Relaxed crystal structures

CaLaCoNbO6 (Pc), relaxed in HSE06:
{"group": "Pc", "cell": {"a": 5.521, "b": 5.676, "c": 9.609, "beta": 124.9}, "sites": [["Ca", "2a", 0, 0.1973, 0], ["La", "2a", 0.4725, 0.2984, 0.4965], ["Co", "2a", 0.234, 0.251, 0.7482], ["Nb", "2a", 0.7333, 0.2455, 0.2467], ["O", "2a", 0.065, 0.0482, 0.2928], ["O", "2a", 0.4004, 0.4435, 0.2023], ["O", "2a", 0.4867, 0.0358, 0.6978], ["O", "2a", 0.5882, 0.2774, 0.0065], ["O", "2a", 0.8879, 0.2167, 0.4897], ["O", "2a", 0.9787, 0.4674, 0.8003]]}

Ca3CoNb2O9 (P21/c), relaxed in r2SCAN:
{"group": "P2_1/c", "cell": {"a": 9.595, "b": 5.435, "c": 16.58, "beta": 124.29}, "sites": [["Ca", "4e", 0.0489, 0.0148, 0.4003], ["Ca", "4e", 0.2859, 0.507, 0.7721], ["Ca", "4e", 0.3776, 0.0187, 0.0675], ["Co", "2a", 0, 0, 0], ["Co", "2d", 0.5, 0, 0.5], ["Nb", "4e", 0.1755, 0.5034, 0.3395], ["Nb", "4e", 0.3273, 0.511, 0.16], ["O", "4e", 0.0448, 0.7054, 0.7492], ["O", "4e", 0.1066, 0.5945, 0.4241], ["O", "4e", 0.159, 0.1904, 0.5538], ["O", "4e", 0.1871, 0.7011, 0.6187], ["O", "4e", 0.2296, 0.0893, 0.7389], ["O", "4e", 0.2803, 0.2044, 0.4122], ["O", "4e", 0.3781, 0.6934, 0.4101], ["O", "4e", 0.4348, 0.599, 0.0954], ["O", "4e", 0.4858, 0.2093, 0.2195]]}
